Relaxed point defects in Cd4TeSe3 (I-42m)

Each is one defect in a periodic cell, named by the atoms that it adds and removes. Nearby atoms may have rearranged, and its site needn't be the most stable one. Unless it was free, the lattice is the bulk crystal's, which may come from another functional.

Cd in place of one Te atom (Cd25Se18Te5, charge -1, atomic moments summing to 0.5 μB), relaxed in r2SCAN+rVV10:
48
Lattice="3.1039 -9.3117 -6.1963 3.1039 9.3117 -6.1963 9.3117 -3.1039 6.1963" pbc="T T T"
Cd 6.241 0.004 -11.948
Se 6.21 -3.187 -9.19
Se 6.242 3.176 -9.185
Se 9.45 -0.062 -9.135
Cd 7.722 -1.538 -7.764
Cd 4.744 1.487 -7.791
Cd 4.718 -4.809 -7.716
Te 3.135 3.189 -6.253
Te 3.089 -3.133 -6.167
Se 6.23 -0.01 -6.194
Se 6.208 -6.281 -6.112
Te 9.319 -3.144 -6.11
Cd 11.035 -1.462 -4.653
Cd 4.744 4.868 -4.677
Cd 4.742 -1.505 -4.601
Cd 7.72 1.547 -4.637
Cd 7.674 -4.77 -4.517
Cd 13.864 -4.711 -4.392
Cd 4.795 -7.738 -4.342
Se 9.351 0.024 -3.174
Se 3.149 0.064 -3.174
Se 6.199 3.18 -3.177
Se 6.196 -3.099 -3.051
Se 9.322 -6.256 -3.035
Se 12.315 -3.081 -2.962
Cd 1.036 -1.064 -1.972
Cd 7.861 -1.567 -1.646
Cd 4.6 1.691 -1.647
Cd 10.775 1.677 -1.641
Cd 7.817 4.609 -1.609
Cd 8.089 -8.031 -1.456
Cd 10.72 -4.596 -1.499
Cd 4.421 -4.359 -1.486
Te 6.176 -6.259 -0.214
Se 2.763 -2.749 -0.176
Se 9.672 -9.683 -0.118
Te 6.208 0.037 -0.042
Se 9.339 3.163 0.009
Se 9.245 -3.061 0.054
Cd 7.688 -4.685 1.5
Cd 4.473 -1.591 1.472
Cd 10.845 -1.526 1.541
Cd 10.799 -7.977 1.56
Cd 7.835 1.651 1.576
Se 9.271 -6.269 2.94
Se 6.092 -3.134 2.946
Se 9.316 0.024 3.071
Cd 8.208 -2.131 4.24

Cd in place of one Te atom (Cd25Se18Te5, charge -3, atomic moments summing to 0.5 μB), relaxed in r2SCAN+rVV10:
48
Lattice="3.1039 -9.3117 -6.1963 3.1039 9.3117 -6.1963 9.3117 -3.1039 6.1963" pbc="T T T"
Se 9.339 -0.083 -9.284
Se 6.207 -3.205 -9.151
Cd 7.806 -1.598 -7.762
Cd 4.696 1.57 -7.764
Cd 4.757 -4.93 -7.73
Se 6.287 0.016 -6.26
Se 12.366 -0.027 -6.208
Te 9.286 -3.229 -6.052
Se 5.919 -6.593 -6.04
Cd 7.496 -4.961 -4.667
Cd 4.797 -1.53 -4.729
Cd 4.202 -8.49 -4.611
Cd 7.669 1.516 -4.554
Cd 4.756 4.794 -4.555
Cd 10.9 -1.467 -4.549
Cd 14.347 -4.194 -4.247
Se 3.265 0.058 -3.285
Se 3.138 -6.338 -3.194
Se 9.305 -6.254 -3.155
Se 6.202 -3.151 -3.147
Se 9.308 0.063 -3.04
Se 6.215 3.152 -3.037
Se 12.288 -3.043 -2.932
Cd 10.68 -10.788 -1.784
Cd 4.542 -4.669 -1.702
Cd 1.714 -1.393 -1.667
Cd 7.819 -7.854 -1.638
Cd 10.709 -4.653 -1.566
Cd 7.773 -1.615 -1.632
Cd 4.52 1.685 -1.579
Cd 10.789 1.764 -1.562
Cd 7.912 4.625 -1.549
Cd 12.062 5.976 -0.509
Se 3.063 -3.158 -0.136
Te 12.41 -6.287 -0.035
Te 6.188 -6.225 -0.036
Se 9.235 -3.113 0.014
Te 6.249 0.095 -0.014
Te 12.389 0.075 0.045
Se 9.613 3.454 0.103
Cd 4.506 -1.597 1.423
Cd 7.999 1.84 1.439
Cd 10.787 -7.912 1.614
Cd 7.802 -4.644 1.646
Cd 10.755 -1.615 1.599
Se 6.053 -3.115 2.911
Se 9.257 0.074 2.994
Se 9.367 -6.231 3.052

One interstitial Cd atom (Cd49Se36Te12, charge +2), relaxed in r2SCAN+rVV10:
97
Lattice="-9.3117 -9.3117 -6.1963 9.3117 -9.3117 -6.1963 6.2078 -6.2078 12.3927" pbc="T T T"
Cd 1.629 -16.976 -10.78
Se -0.002 -15.513 -9.307
Cd -1.475 -17.096 -7.788
Cd -4.687 -13.9 -7.809
Cd 1.46 -13.9 -7.805
Cd 1.59 -20.011 -7.706
Te 3.073 -15.564 -6.234
Te -3.102 -15.509 -6.186
Se -6.183 -12.404 -6.219
Se -0.009 -12.422 -6.207
Se 6.193 -12.398 -6.169
Te 3.117 -9.32 -6.182
Cd 4.724 -20.128 -4.593
Cd 1.453 -17.134 -4.58
Cd 7.758 -13.963 -4.65
Cd -1.48 -13.897 -4.59
Cd 4.51 -13.893 -4.577
Cd -4.691 -10.934 -4.603
Cd 1.456 -10.934 -4.623
Cd 7.696 -10.715 -4.581
Cd -1.482 -7.693 -4.631
Cd 4.734 -7.662 -4.622
Se 3.097 -18.629 -3.132
Se -0.005 -15.514 -3.099
Se 6.228 -15.517 -3.087
Se -3.095 -12.413 -3.105
Se 3.052 -12.373 -3.053
Se 9.32 -12.436 -3.092
Se -6.2 -9.315 -3.13
Se -0.019 -9.311 -3.115
Se 6.173 -9.26 -3.055
Se -3.117 -6.229 -3.123
Se 3.114 -6.179 -3.118
Cd 1.785 -7.979 -1.776
Cd -1.627 -4.58 -1.756
Cd 4.602 -23.183 -1.61
Cd -1.609 -17.004 -1.601
Cd -4.547 -14.037 -1.614
Cd 1.572 -14.033 -1.586
Cd -1.61 -10.816 -1.612
Cd 4.591 -10.793 -1.588
Cd -4.583 -7.84 -1.624
Cd 4.474 -17.098 -1.511
Cd 7.843 -14.038 -1.383
Te 0.062 -6.274 -0.077
Se 3.119 -21.713 -0.014
Te 0.015 -18.615 -0.006
Te 6.232 -18.618 -0.009
Se -3.082 -15.512 -0.004
Se 3.095 -15.489 0.004
Te -0.008 -12.4 0.016
Se -3.12 -9.332 -0.021
Se 3.111 -9.308 0.028
Se 9.287 -9.311 -0.003
Se 9.364 -15.567 0.053
Te 6.178 -12.382 0.053
Cd 4.591 -20.234 1.598
Cd 1.618 -17.005 1.611
Cd 7.814 -17.014 1.635
Cd -1.613 -14.034 1.608
Cd 4.579 -14.044 1.642
Cd 10.809 -14.026 1.64
Cd 1.63 -10.821 1.614
Cd 7.837 -10.786 1.644
Cd -1.594 -7.983 1.601
Cd 4.627 -7.828 1.612
Cd 1.78 -4.621 1.589
Se 9.315 -18.658 3.096
Se 3.113 -18.621 3.084
Se 0.01 -15.511 3.091
Se 6.212 -15.523 3.106
Se 12.464 -15.519 3.094
Se -3.095 -12.409 3.089
Se 3.109 -12.414 3.112
Se 9.317 -12.421 3.107
Se 0.036 -9.326 3.128
Se 6.216 -9.31 3.112
Se 3.132 -6.235 3.126
Cd 10.857 -17.054 4.475
Cd -1.454 -17.137 4.568
Cd 4.72 -17.144 4.583
Cd 1.491 -13.904 4.59
Cd 7.697 -13.908 4.586
Cd -1.478 -10.95 4.592
Cd 4.739 -10.939 4.589
Cd 10.927 -10.93 4.592
Cd 1.52 -7.714 4.613
Te -3.052 -15.488 6.159
Te 3.11 -15.524 6.184
Se 0.006 -12.421 6.19
Se 6.222 -12.425 6.186
Te 3.132 -9.327 6.205
Te 3.112 -3.141 6.19
Cd 1.488 -10.934 7.77
Cd 7.695 -10.925 7.761
Cd 4.748 -7.689 7.769
Se 6.235 -9.298 9.277

One Cd vacancy (Cd47Se36Te12, charge -2), relaxed in r2SCAN+rVV10:
95
Lattice="-9.3117 -9.3117 -6.1963 9.3117 -9.3117 -6.1963 6.2078 -6.2078 12.3927" pbc="T T T"
Te 0.258 -18.366 -12.118
Se 0.14 -15.637 -9.463
Cd 1.587 -20.02 -7.902
Cd -1.387 -17.044 -7.906
Cd 1.385 -13.987 -7.895
Cd -4.727 -13.869 -7.776
Te 3.094 -21.706 -6.204
Se 0.016 -18.614 -6.238
Te -3.083 -15.533 -6.222
Te 3.118 -15.506 -6.244
Se -6.206 -12.385 -6.191
Se 0.014 -12.429 -6.209
Se 6.244 -12.383 -6.184
Cd 7.821 -10.808 -4.718
Cd 4.747 -20.14 -4.566
Cd 1.512 -17.133 -4.642
Cd -1.487 -13.902 -4.602
Cd 4.735 -13.901 -4.628
Cd 1.485 -10.931 -4.606
Cd -1.525 -7.691 -4.594
Cd 4.761 -7.684 -4.589
Cd -4.784 -10.864 -4.502
Se -6.319 -9.179 -3.261
Se 3.109 -18.615 -3.105
Se 0.014 -15.525 -3.109
Se 6.216 -15.508 -3.094
Se -3.098 -12.417 -3.1
Se 3.114 -12.412 -3.104
Se 9.318 -12.385 -3.104
Se -0.002 -9.311 -3.1
Se 6.243 -9.309 -3.107
Se -3.136 -6.212 -3.097
Se 3.116 -6.201 -3.094
Cd -4.672 -7.932 -1.692
Cd 1.655 -20.252 -1.587
Cd -1.608 -16.999 -1.599
Cd 4.612 -17.016 -1.589
Cd -4.585 -14.024 -1.589
Cd 1.627 -14.032 -1.607
Cd 7.863 -14.014 -1.622
Cd -1.623 -10.798 -1.592
Cd 4.624 -10.78 -1.635
Cd 1.62 -7.82 -1.605
Cd -1.651 -4.595 -1.626
Cd 4.718 -23.333 -1.458
Se 3.139 -21.723 0.004
Te 6.215 -18.653 -0.001
Te 0.013 -18.621 0.007
Se 3.106 -15.518 0.009
Se 9.325 -15.514 0.014
Te 0 -12.425 0.014
Te 6.218 -12.413 0.002
Se -3.121 -9.309 0
Se 3.113 -9.318 -0.006
Te 0 -6.2 0.002
Cd 1.604 -16.981 1.646
Cd 7.832 -17.038 1.602
Cd 4.592 -14.024 1.618
Cd 10.833 -14.037 1.626
Cd 1.626 -10.794 1.616
Cd 7.867 -10.77 1.575
Cd -1.623 -7.833 1.603
Cd 4.602 -7.816 1.597
Cd 1.623 -4.555 1.606
Cd 4.657 -20.306 1.701
Cd -1.625 -14.035 1.657
Se 9.312 -18.655 3.095
Se 3.111 -18.622 3.095
Se -0.006 -15.519 3.141
Se 6.223 -15.517 3.101
Se 12.447 -15.506 3.145
Se -3.103 -12.42 3.144
Se 3.101 -12.417 3.12
Se 9.32 -12.404 3.102
Se -0.001 -9.312 3.108
Se 6.22 -9.313 3.096
Se 3.108 -6.206 3.101
Cd 10.93 -17.174 4.567
Cd 4.712 -17.126 4.61
Cd 7.699 -13.889 4.602
Cd 4.717 -10.915 4.605
Cd 1.5 -7.702 4.606
Cd -1.603 -17.009 4.74
Cd 1.396 -13.802 4.675
Cd -1.383 -11.006 4.669
Te 3.074 -15.515 6.191
Te 9.331 -15.517 6.194
Se 6.214 -12.4 6.218
Te 3.078 -9.342 6.236
Se 6.21 -6.213 6.212
Se -0.188 -12.596 6.324
Cd 1.36 -11.058 7.714
Cd 7.687 -10.898 7.837
Cd 4.711 -7.705 7.825
Se 6.22 -9.28 9.346

One Se vacancy (Cd48Se35Te12, charge -2), relaxed in r2SCAN+rVV10:
95
Lattice="-9.3117 -9.3117 -6.1963 9.3117 -9.3117 -6.1963 6.2078 -6.2078 12.3927" pbc="T T T"
Cd 1.613 -17.026 -10.785
Se -0.013 -15.544 -9.314
Cd 1.487 -14.023 -7.754
Se -0.006 -12.471 -6.174
Se 6.096 -12.514 -6.207
Te 3.067 -9.352 -6.181
Te -3.088 -9.339 -6.214
Te 2.832 -15.811 -6.049
Cd 4.558 -14.07 -4.652
Cd 4.596 -20.122 -4.624
Cd 0.961 -17.654 -4.57
Cd -1.524 -14.023 -4.604
Cd -4.737 -10.95 -4.6
Cd 1.491 -11.009 -4.554
Cd 7.607 -11.031 -4.593
Cd -1.511 -7.707 -4.562
Cd 4.709 -7.736 -4.595
Se 3.106 -18.598 -3.06
Se 6.199 -15.489 -3.085
Se -3.125 -12.468 -3.112
Se 3.138 -12.458 -3.051
Se 9.327 -12.441 -3.146
Se -6.217 -9.357 -3.127
Se -0.017 -9.358 -3.09
Se 6.201 -9.332 -3.13
Se -3.169 -6.245 -3.074
Se 3.109 -6.227 -3.089
Se -0.003 -15.518 -3.042
Cd 1.628 -20.249 -1.613
Cd 4.586 -16.995 -1.59
Cd 1.599 -14.052 -1.565
Cd 7.807 -13.948 -1.594
Cd -1.664 -10.837 -1.6
Cd 4.688 -10.844 -1.575
Cd 10.253 -10.294 -1.613
Cd 8.334 -8.372 -1.609
Cd 1.629 -7.883 -1.609
Cd -4.702 -7.847 -1.569
Cd 4.747 -4.765 -1.556
Cd -1.649 -4.613 -1.611
Te 12.133 -12.153 -0.145
Te 6.471 -6.494 -0.14
Te -0.001 -18.572 -0.015
Te 6.22 -18.611 0.012
Se 9.313 -15.497 -0.004
Te -0.011 -12.408 0.038
Se -3.138 -9.332 0.006
Se 3.145 -9.326 0.002
Te -0.014 -6.247 -0.027
Se 3.182 -3.208 -0.046
Te -0.027 -0.073 0.015
Se 3.184 -15.444 0.059
Te 6.494 -12.157 0.137
Cd 4.76 -13.88 1.546
Cd 4.61 -20.257 1.611
Cd 1.661 -16.991 1.596
Cd 7.876 -17.012 1.621
Cd -1.652 -14.041 1.62
Cd 10.797 -13.93 1.581
Cd 1.634 -10.77 1.615
Cd 8.359 -10.271 1.607
Cd -1.66 -7.825 1.609
Cd 4.687 -7.814 1.594
Cd 1.607 -4.61 1.578
Se 9.29 -18.678 3.142
Se 3.111 -18.645 3.111
Se -0.013 -15.538 3.094
Se 6.225 -15.516 3.086
Se 12.38 -15.486 3.084
Se -3.175 -12.413 3.075
Se 3.132 -12.408 3.087
Se 9.29 -12.414 3.137
Se -0.014 -9.299 3.098
Se 6.209 -9.328 3.135
Se 3.13 -6.213 3.072
Cd 4.769 -17.168 4.582
Cd 10.919 -17.129 4.579
Cd 1.51 -13.919 4.566
Cd 7.694 -13.897 4.608
Cd 13.9 -13.925 4.627
Cd -1.535 -10.935 4.561
Cd 4.729 -10.917 4.618
Cd 1.485 -7.664 4.579
Cd 7.607 -7.626 4.605
Cd 4.547 -4.575 4.65
Se -0.026 -12.44 6.141
Se 6.203 -12.418 6.247
Se 12.405 -12.427 6.215
Te 3.069 -9.316 6.215
Se 6.093 -6.123 6.203
Cd 1.436 -10.964 7.79
Cd 7.737 -10.903 7.803
Cd 4.698 -7.689 7.817
Se 6.193 -9.319 9.302
Cd 7.858 -7.875 10.823
